Relaxed surfaces of Ni3O4 (Cmmm)

Miller indices refer to the conventional cell with roughly a = 5.8 Å, b = 8.1 Å, c = 2.9 Å. A slab's termination, or an adsorbate's site, needn't be the most stable one. Unless it was free, the lattice is the bulk crystal's, which may come from another functional.

A (201) slab (12 Ni and 16 O atoms, net moment 3.4 μB), relaxed in RPBE:
28
Lattice="5.879 0 0 0.1345 5.8775 0 0 0 20.6469" pbc="T T F"
O 1.301 1.342 6.895
Ni 0.045 0.021 7.233
Ni 0.193 2.92 7.238
Ni 2.871 0.29 7.273
O 4.608 1.381 7.285
O 1.52 4.582 7.313
O 4.761 4.517 7.365
Ni 4.563 1.52 9.284
O 5.911 3.111 9.314
Ni 1.64 4.498 9.279
Ni 4.591 4.469 9.287
O 3.276 5.84 9.292
O 5.946 5.778 9.284
O 3.208 3.163 9.428
O 4.471 4.397 11.219
O 4.461 1.694 11.333
Ni 3.038 0.118 11.368
O 1.794 1.72 11.363
Ni 0.204 3.006 11.363
Ni 3.134 3.044 11.36
O 1.793 4.391 11.355
O 2.957 0.24 13.334
O 3.082 2.875 13.282
Ni 4.648 1.529 13.409
Ni 1.671 1.611 13.414
O 0.342 2.957 13.362
Ni 1.472 4.669 13.374
O 0.322 0.385 13.751

A (201) slab with N added as an adsorbate (1 N, 12 Ni and 16 O atoms, net moment 1 μB), relaxed in RPBE with the first 14 atoms held:
29
Lattice="5.879 0 0 0.1345 5.8775 0 0 0 20.6469" pbc="T T F"
O 1.301 1.342 5.645
Ni 0.045 0.021 5.983
Ni 2.871 0.29 6.023
O 4.608 1.381 6.035
Ni 0.193 2.92 5.988
O 4.761 4.517 6.115
O 1.52 4.582 6.063
Ni 4.563 1.52 8.034
Ni 1.64 4.498 8.029
Ni 4.591 4.469 8.037
O 3.276 5.84 8.042
O 5.946 5.778 8.034
O 5.911 3.111 8.064
O 3.208 3.163 8.178
O 1.762 4.423 9.921
O 4.468 4.412 9.967
Ni 0.214 3.111 10.134
Ni 3.086 3.093 10.117
Ni 3.012 0.11 10.183
O 4.421 1.741 10.231
O 1.739 1.754 10.299
O 2.73 0.078 12.131
O 3.013 3.111 12.072
Ni 1.531 1.487 12.191
Ni 4.652 2.354 12.241
O 0.459 3.046 12.254
Ni 1.769 4.527 12.628
O 0.983 0.818 13.936
N 1.031 5.469 13.885
